Relaxed surfaces of Pd5AgBe4 (P4/mmm)

Miller indices refer to the conventional cell with roughly a = 2.8 Å, c = 15.4 Å. A slab's termination, or an adsorbate's site, needn't be the most stable one. Unless it was free, the lattice is the bulk crystal's, which may come from another functional.

A (001) slab (1 Ag, 4 Be and 5 Pd atoms), relaxed in RPBE with the first 5 atoms held:
10
Lattice="2.8317 0 0 0 2.8317 0 0 0 28.0122" pbc="T T F"
Be 1.416 1.416 10.683
Pd 0 0 12.23
Be 1.416 1.416 13.636
Pd 0 0 15.095
Be 1.416 1.416 16.555
Ag 1.416 1.416 7.251
Pd 0 0 9.386
Pd 0 0 17.96
Be 1.416 1.416 19.544
Pd 0 0 20.818

A (001) slab with O added as an adsorbate (4 Ag, 16 Be, 1 O and 20 Pd atoms), relaxed in RPBE with the first 28 atoms held:
41
Lattice="5.6634 0 0 0 5.6634 0 0 0 28.0122" pbc="T T F"
Ag 1.416 1.416 6.001
Ag 4.248 1.416 6.001
Ag 1.416 4.248 6.001
Ag 4.248 4.248 6.001
Pd 0 0 8.136
Pd 2.832 0 8.136
Pd 0 2.832 8.136
Pd 2.832 2.832 8.136
Be 1.416 1.416 9.433
Be 4.248 1.416 9.433
Be 1.416 4.248 9.433
Be 4.248 4.248 9.433
Pd 0 0 10.98
Pd 2.832 0 10.98
Pd 0 2.832 10.98
Pd 2.832 2.832 10.98
Be 1.416 1.416 12.386
Be 4.248 1.416 12.386
Be 1.416 4.248 12.386
Be 4.248 4.248 12.386
Pd 0 0 13.845
Pd 2.832 0 13.845
Pd 0 2.832 13.845
Pd 2.832 2.832 13.845
Be 1.416 1.416 15.305
Be 4.248 1.416 15.305
Be 1.416 4.248 15.305
Be 4.248 4.248 15.305
Pd 0.011 0.011 16.715
Pd 2.821 0.011 16.715
Pd 0.011 2.821 16.715
Pd 2.821 2.821 16.715
Be 4.248 4.248 18.185
Be 4.248 1.416 18.261
Be 1.416 4.248 18.261
Be 1.416 1.416 18.399
Pd 2.917 2.917 19.622
Pd 5.578 2.917 19.622
Pd 2.917 5.578 19.622
Pd 5.578 5.578 19.622
O 1.416 1.416 20.003

A (001) slab with O added as an adsorbate (4 Ag, 16 Be, 1 O and 20 Pd atoms), relaxed in RPBE with the first 32 atoms held:
41
Lattice="5.6634 0 0 0 5.6634 0 0 0 28.0122" pbc="T T F"
Pd 0 0 5.944
Pd 2.832 0 5.944
Pd 0 2.832 5.944
Pd 2.832 2.832 5.944
Be 1.416 1.416 7.218
Be 4.248 1.416 7.218
Be 1.416 4.248 7.218
Be 4.248 4.248 7.218
Pd 0 0 8.802
Pd 2.832 0 8.802
Pd 0 2.832 8.802
Pd 2.832 2.832 8.802
Be 1.416 1.416 10.208
Be 4.248 1.416 10.208
Be 1.416 4.248 10.208
Be 4.248 4.248 10.208
Pd 0 0 11.667
Pd 2.832 0 11.667
Pd 0 2.832 11.667
Pd 2.832 2.832 11.667
Be 1.416 1.416 13.126
Be 4.248 1.416 13.126
Be 1.416 4.248 13.126
Be 4.248 4.248 13.126
Pd 0 0 14.532
Pd 2.832 0 14.532
Pd 0 2.832 14.532
Pd 2.832 2.832 14.532
Be 1.416 1.416 16.079
Be 4.248 1.416 16.079
Be 1.416 4.248 16.079
Be 4.248 4.248 16.079
Pd 0 0 17.347
Pd 2.832 0 17.356
Pd 0 2.832 17.356
Pd 2.832 2.832 17.423
Ag 1.433 1.433 19.544
Ag 4.23 1.433 19.544
Ag 1.433 4.23 19.544
Ag 4.23 4.23 19.544
O 0 0 20.539

A (001) slab with OH added as an adsorbate (4 Ag, 16 Be, 1 H, 1 O and 20 Pd atoms), relaxed in RPBE with the first 28 atoms held:
42
Lattice="5.6634 0 0 0 5.6634 0 0 0 28.0122" pbc="T T F"
Ag 1.416 1.416 6.001
Ag 4.248 1.416 6.001
Ag 1.416 4.248 6.001
Ag 4.248 4.248 6.001
Pd 0 0 8.136
Pd 2.832 0 8.136
Pd 0 2.832 8.136
Pd 2.832 2.832 8.136
Be 1.416 1.416 9.433
Be 4.248 1.416 9.433
Be 1.416 4.248 9.433
Be 4.248 4.248 9.433
Pd 0 0 10.98
Pd 2.832 0 10.98
Pd 0 2.832 10.98
Pd 2.832 2.832 10.98
Be 1.416 1.416 12.386
Be 4.248 1.416 12.386
Be 1.416 4.248 12.386
Be 4.248 4.248 12.386
Pd 0 0 13.845
Pd 2.832 0 13.845
Pd 0 2.832 13.845
Pd 2.832 2.832 13.845
Be 1.416 1.416 15.305
Be 4.248 1.416 15.305
Be 1.416 4.248 15.305
Be 4.248 4.248 15.305
Pd 0.003 0 16.718
Pd 2.829 0 16.718
Pd 0.006 2.832 16.694
Pd 2.826 2.832 16.694
Be 4.248 1.406 18.208
Be 4.248 4.247 18.193
Be 1.416 1.353 18.273
Be 1.416 4.307 18.27
Pd 0.006 2.826 19.483
Pd 2.826 2.826 19.483
Pd 2.885 5.659 19.559
Pd 5.61 5.659 19.559
O 4.248 5.491 21.31
H 4.248 0.666 21.804

A (001) slab with OH added as an adsorbate (4 Ag, 16 Be, 1 H, 1 O and 20 Pd atoms), relaxed in RPBE with the first 28 atoms held:
42
Lattice="5.6634 0 0 0 5.6634 0 0 0 28.0122" pbc="T T F"
Ag 1.416 1.416 6.001
Ag 4.248 1.416 6.001
Ag 1.416 4.248 6.001
Ag 4.248 4.248 6.001
Pd 0 0 8.136
Pd 2.832 0 8.136
Pd 0 2.832 8.136
Pd 2.832 2.832 8.136
Be 1.416 1.416 9.433
Be 4.248 1.416 9.433
Be 1.416 4.248 9.433
Be 4.248 4.248 9.433
Pd 0 0 10.98
Pd 2.832 0 10.98
Pd 0 2.832 10.98
Pd 2.832 2.832 10.98
Be 1.416 1.416 12.386
Be 4.248 1.416 12.386
Be 1.416 4.248 12.386
Be 4.248 4.248 12.386
Pd 0 0 13.845
Pd 2.832 0 13.845
Pd 0 2.832 13.845
Pd 2.832 2.832 13.845
Be 1.416 1.416 15.305
Be 4.248 1.416 15.305
Be 1.416 4.248 15.305
Be 4.248 4.248 15.305
Pd 2.836 2.836 16.705
Pd 5.659 2.836 16.705
Pd 2.836 5.659 16.705
Pd 5.659 5.659 16.705
Be 1.416 1.416 18.131
Be 4.248 1.416 18.25
Be 1.416 4.248 18.25
Be 4.248 4.248 18.327
Pd 0.018 0.018 19.521
Pd 2.813 0.018 19.521
Pd 0.018 2.813 19.521
Pd 2.813 2.813 19.521
O 1.416 1.416 20.979
H 1.416 1.416 21.952

A (001) slab with OH added as an adsorbate (4 Ag, 16 Be, 1 H, 1 O and 20 Pd atoms), relaxed in RPBE with the first 32 atoms held:
42
Lattice="5.6634 0 0 0 5.6634 0 0 0 28.0122" pbc="T T F"
Pd 0 0 5.944
Pd 2.832 0 5.944
Pd 0 2.832 5.944
Pd 2.832 2.832 5.944
Be 1.416 1.416 7.218
Be 4.248 1.416 7.218
Be 1.416 4.248 7.218
Be 4.248 4.248 7.218
Pd 0 0 8.802
Pd 2.832 0 8.802
Pd 0 2.832 8.802
Pd 2.832 2.832 8.802
Be 1.416 1.416 10.208
Be 4.248 1.416 10.208
Be 1.416 4.248 10.208
Be 4.248 4.248 10.208
Pd 0 0 11.667
Pd 2.832 0 11.667
Pd 0 2.832 11.667
Pd 2.832 2.832 11.667
Be 1.416 1.416 13.126
Be 4.248 1.416 13.126
Be 1.416 4.248 13.126
Be 4.248 4.248 13.126
Pd 0 0 14.532
Pd 2.832 0 14.532
Pd 0 2.832 14.532
Pd 2.832 2.832 14.532
Be 1.416 1.416 16.079
Be 4.248 1.416 16.079
Be 1.416 4.248 16.079
Be 4.248 4.248 16.079
Pd 0 0 17.353
Pd 2.832 0 17.366
Pd 0 2.832 17.366
Pd 2.832 2.832 17.399
Ag 1.432 1.432 19.525
Ag 4.232 1.432 19.525
Ag 1.432 4.231 19.526
Ag 4.231 4.231 19.526
O 0 5.66 20.954
H 0 5.657 21.929

A (001) slab with H added as an adsorbate (4 Ag, 16 Be, 1 H and 20 Pd atoms), relaxed in RPBE with the first 28 atoms held:
41
Lattice="5.6634 0 0 0 5.6634 0 0 0 28.0122" pbc="T T F"
Ag 1.416 1.416 6.001
Ag 4.248 1.416 6.001
Ag 1.416 4.248 6.001
Ag 4.248 4.248 6.001
Pd 0 0 8.136
Pd 2.832 0 8.136
Pd 0 2.832 8.136
Pd 2.832 2.832 8.136
Be 1.416 1.416 9.433
Be 4.248 1.416 9.433
Be 1.416 4.248 9.433
Be 4.248 4.248 9.433
Pd 0 0 10.98
Pd 2.832 0 10.98
Pd 0 2.832 10.98
Pd 2.832 2.832 10.98
Be 1.416 1.416 12.386
Be 4.248 1.416 12.386
Be 1.416 4.248 12.386
Be 4.248 4.248 12.386
Pd 0 0 13.845
Pd 2.832 0 13.845
Pd 0 2.832 13.845
Pd 2.832 2.832 13.845
Be 1.416 1.416 15.305
Be 4.248 1.416 15.305
Be 1.416 4.248 15.305
Be 4.248 4.248 15.305
Pd 0 0.004 16.71
Pd 0 2.828 16.71
Pd 2.832 2.833 16.71
Pd 2.832 5.662 16.71
Be 1.455 1.416 18.273
Be 4.208 1.416 18.273
Be 1.395 4.248 18.264
Be 4.268 4.248 18.264
Pd 2.832 2.837 19.559
Pd 0 2.85 19.581
Pd 0 5.645 19.581
Pd 2.832 5.658 19.559
H 0 4.248 20.678

A (001) slab with H added as an adsorbate (4 Ag, 16 Be, 1 H and 20 Pd atoms), relaxed in RPBE with the first 28 atoms held:
41
Lattice="5.6634 0 0 0 5.6634 0 0 0 28.0122" pbc="T T F"
Ag 1.416 1.416 6.001
Ag 4.248 1.416 6.001
Ag 1.416 4.248 6.001
Ag 4.248 4.248 6.001
Pd 0 0 8.136
Pd 2.832 0 8.136
Pd 0 2.832 8.136
Pd 2.832 2.832 8.136
Be 1.416 1.416 9.433
Be 4.248 1.416 9.433
Be 1.416 4.248 9.433
Be 4.248 4.248 9.433
Pd 0 0 10.98
Pd 2.832 0 10.98
Pd 0 2.832 10.98
Pd 2.832 2.832 10.98
Be 1.416 1.416 12.386
Be 4.248 1.416 12.386
Be 1.416 4.248 12.386
Be 4.248 4.248 12.386
Pd 0 0 13.845
Pd 2.832 0 13.845
Pd 0 2.832 13.845
Pd 2.832 2.832 13.845
Be 1.416 1.416 15.305
Be 4.248 1.416 15.305
Be 1.416 4.248 15.305
Be 4.248 4.248 15.305
Pd 0 0 16.709
Pd 2.831 0 16.709
Pd 0 2.831 16.709
Pd 2.831 2.831 16.709
Be 1.416 1.416 18.293
Be 4.248 1.416 18.276
Be 1.416 4.248 18.276
Be 4.248 4.248 18.257
Pd 2.833 2.833 19.578
Pd 5.662 2.833 19.578
Pd 2.833 5.662 19.578
Pd 5.662 5.662 19.578
H 4.248 4.248 20.021

A (001) slab with H added as an adsorbate (4 Ag, 16 Be, 1 H and 20 Pd atoms), relaxed in RPBE with the first 28 atoms held:
41
Lattice="5.6634 0 0 0 5.6634 0 0 0 28.0122" pbc="T T F"
Ag 1.416 1.416 6.001
Ag 4.248 1.416 6.001
Ag 1.416 4.248 6.001
Ag 4.248 4.248 6.001
Pd 0 0 8.136
Pd 2.832 0 8.136
Pd 0 2.832 8.136
Pd 2.832 2.832 8.136
Be 1.416 1.416 9.433
Be 4.248 1.416 9.433
Be 1.416 4.248 9.433
Be 4.248 4.248 9.433
Pd 0 0 10.98
Pd 2.832 0 10.98
Pd 0 2.832 10.98
Pd 2.832 2.832 10.98
Be 1.416 1.416 12.386
Be 4.248 1.416 12.386
Be 1.416 4.248 12.386
Be 4.248 4.248 12.386
Pd 0 0 13.845
Pd 2.832 0 13.845
Pd 0 2.832 13.845
Pd 2.832 2.832 13.845
Be 1.416 1.416 15.305
Be 4.248 1.416 15.305
Be 1.416 4.248 15.305
Be 4.248 4.248 15.305
Pd 0.002 0 16.691
Pd 2.833 0 16.717
Pd 0 2.832 16.717
Pd 2.831 2.832 16.702
Be 1.428 1.429 18.262
Be 4.233 1.428 18.26
Be 1.428 4.234 18.262
Be 4.233 4.235 18.26
Pd 5.653 0 19.491
Pd 2.831 2.832 19.549
Pd 2.828 0 19.563
Pd 5.662 2.832 19.562
H 5.586 0 21.095

A (001) slab with S added as an adsorbate (4 Ag, 16 Be, 20 Pd and 1 S atoms), relaxed in RPBE with the first 28 atoms held:
41
Lattice="5.6634 0 0 0 5.6634 0 0 0 28.0122" pbc="T T F"
Ag 1.416 1.416 6.001
Ag 4.248 1.416 6.001
Ag 1.416 4.248 6.001
Ag 4.248 4.248 6.001
Pd 0 0 8.136
Pd 2.832 0 8.136
Pd 0 2.832 8.136
Pd 2.832 2.832 8.136
Be 1.416 1.416 9.433
Be 4.248 1.416 9.433
Be 1.416 4.248 9.433
Be 4.248 4.248 9.433
Pd 0 0 10.98
Pd 2.832 0 10.98
Pd 0 2.832 10.98
Pd 2.832 2.832 10.98
Be 1.416 1.416 12.386
Be 4.248 1.416 12.386
Be 1.416 4.248 12.386
Be 4.248 4.248 12.386
Pd 0 0 13.845
Pd 2.832 0 13.845
Pd 0 2.832 13.845
Pd 2.832 2.832 13.845
Be 1.416 1.416 15.305
Be 4.248 1.416 15.305
Be 1.416 4.248 15.305
Be 4.248 4.248 15.305
Pd 2.834 0.002 16.708
Pd 5.661 0.002 16.708
Pd 2.834 2.83 16.708
Pd 5.661 2.83 16.708
Be 4.248 1.416 18.246
Be 1.416 4.248 18.203
Be 1.416 1.416 18.276
Be 4.248 4.248 18.276
Pd 0.017 2.849 19.562
Pd 2.815 2.849 19.562
Pd 0.017 5.646 19.562
Pd 2.815 5.646 19.562
S 1.416 4.248 21.047
